Relaxed surfaces of TiNb3S6 (Pmma)

Miller indices refer to the conventional cell with roughly a = 12.5 Å, b = 9.9 Å, c = 5.8 Å. A slab's termination, or an adsorbate's site, needn't be the most stable one. Unless it was free, the lattice is the bulk crystal's, which may come from another functional.

A (100) slab (24 Nb, 48 S and 8 Ti atoms, net moment 9.7 μB), relaxed in r2SCAN:
80
Lattice="9.9885 0 0 0 11.5881 0 0 0 27.3361" pbc="T T F"
Ti 3.311 0.041 7.59
Ti 6.678 5.835 7.59
S 1.647 0.979 9.008
S 4.991 1.006 8.991
S 8.344 0.972 9.008
S 0 3.865 8.984
S 3.315 3.887 8.965
S 6.674 3.884 8.983
S 1.646 6.766 9.008
S 4.998 6.8 8.991
S 8.342 6.773 9.009
S 0.001 9.658 8.984
S 3.315 9.678 8.983
S 6.675 9.681 8.964
Nb 3.316 5.79 10.529
Nb 6.673 11.584 10.529
Nb 3.331 0.012 10.591
Nb 1.666 2.94 10.564
Nb 8.345 2.911 10.571
Nb 4.969 2.979 10.552
Nb 0.013 5.741 10.574
Nb 6.659 5.806 10.592
Nb 1.644 8.705 10.571
Nb 8.323 8.734 10.564
Nb 5.02 8.773 10.552
Nb 9.976 11.535 10.574
S 1.65 0.974 12.147
S 5.008 1.033 12.145
S 8.323 0.956 12.142
S 0.002 3.855 12.134
S 1.666 6.75 12.142
S 4.981 6.827 12.145
S 8.339 6.769 12.147
S 9.987 9.649 12.134
S 3.321 3.891 12.15
S 6.666 3.873 12.151
S 3.324 9.667 12.15
S 6.668 9.685 12.15
Ti 6.677 0.003 13.67
Ti 3.312 5.797 13.67
Ti 6.677 5.791 13.666
Ti 3.312 11.585 13.666
S 0.002 1.939 15.202
S 3.321 1.903 15.186
S 6.666 1.921 15.185
S 1.65 4.82 15.189
S 5.008 4.761 15.191
S 8.323 4.838 15.194
S 3.324 7.715 15.186
S 6.668 7.697 15.186
S 9.987 7.733 15.202
S 1.666 10.632 15.194
S 4.981 10.555 15.191
S 8.339 10.614 15.189
Nb 3.331 5.782 16.745
Nb 6.659 11.577 16.745
Nb 3.316 0.004 16.807
Nb 0.013 0.053 16.762
Nb 4.969 2.815 16.784
Nb 1.666 2.854 16.772
Nb 8.345 2.883 16.765
Nb 6.673 5.798 16.807
Nb 9.976 5.847 16.762
Nb 5.02 8.609 16.784
Nb 8.323 8.648 16.772
Nb 1.644 8.677 16.765
S 1.647 4.815 18.328
S 4.991 4.788 18.345
S 8.344 4.822 18.329
S 1.646 10.616 18.328
S 4.998 10.582 18.345
S 8.342 10.609 18.328
S 0 1.93 18.352
S 3.315 1.907 18.372
S 6.674 1.91 18.353
S 0.001 7.724 18.353
S 3.315 7.704 18.353
S 6.675 7.701 18.372
Ti 3.311 5.753 19.746
Ti 6.678 11.547 19.746

A (100) slab with H added as an adsorbate (1 H, 24 Nb, 48 S and 8 Ti atoms, net moment 8.8 μB), relaxed in r2SCAN with the first 42 atoms held:
81
Lattice="9.9885 0 0 0 11.5881 0 0 0 27.3361" pbc="T T F"
Ti 3.311 0.041 6.34
Ti 6.678 5.835 6.34
S 4.991 1.006 7.741
S 0 3.865 7.734
S 3.315 3.887 7.715
S 6.674 3.884 7.733
S 4.998 6.8 7.741
S 0.001 9.658 7.734
S 3.315 9.678 7.733
S 6.675 9.681 7.714
S 1.647 0.979 7.758
S 8.344 0.972 7.758
S 1.646 6.766 7.758
S 8.342 6.773 7.759
Nb 3.331 0.012 9.341
Nb 1.666 2.94 9.314
Nb 8.345 2.911 9.321
Nb 4.969 2.979 9.302
Nb 0.013 5.741 9.324
Nb 3.316 5.79 9.279
Nb 6.659 5.806 9.342
Nb 1.644 8.705 9.321
Nb 8.323 8.734 9.314
Nb 5.02 8.773 9.302
Nb 9.976 11.535 9.324
Nb 6.673 11.584 9.279
S 1.65 0.974 10.897
S 5.008 1.033 10.895
S 8.323 0.956 10.892
S 0.002 3.855 10.884
S 3.321 3.891 10.9
S 6.666 3.873 10.901
S 1.666 6.75 10.892
S 4.981 6.827 10.895
S 8.339 6.769 10.897
S 9.987 9.649 10.884
S 3.324 9.667 10.9
S 6.668 9.685 10.9
Ti 6.677 0.003 12.42
Ti 3.312 5.797 12.42
Ti 6.677 5.791 12.416
Ti 3.312 11.585 12.416
S 0.001 1.943 13.945
S 3.321 1.909 13.928
S 6.666 1.919 13.937
S 1.65 4.825 13.938
S 5.009 4.762 13.938
S 8.322 4.839 13.942
S 3.324 7.717 13.937
S 6.668 7.699 13.937
S 1.664 10.633 13.938
S 4.98 10.555 13.942
S 8.339 10.614 13.941
S 9.984 7.736 13.952
Nb 3.314 0.012 15.547
Nb 0.012 0.06 15.505
Nb 4.965 2.813 15.529
Nb 1.667 2.858 15.515
Nb 8.347 2.882 15.514
Nb 3.332 5.783 15.495
Nb 9.976 5.85 15.511
Nb 5.021 8.608 15.536
Nb 8.321 8.649 15.524
Nb 1.643 8.68 15.514
Nb 6.659 11.575 15.496
Nb 6.673 5.797 15.556
S 0.003 1.934 17.094
S 3.31 1.91 17.112
S 6.672 1.9 17.111
S 1.65 4.818 17.077
S 4.99 4.785 17.093
S 8.344 4.822 17.074
S 0.001 7.726 17.1
S 3.313 7.701 17.104
S 6.675 7.698 17.119
S 1.645 10.622 17.067
S 4.995 10.591 17.104
S 8.343 10.62 17.095
Ti 3.317 5.749 18.503
Ti 6.67 11.561 18.517
H 6.597 0.276 20.247
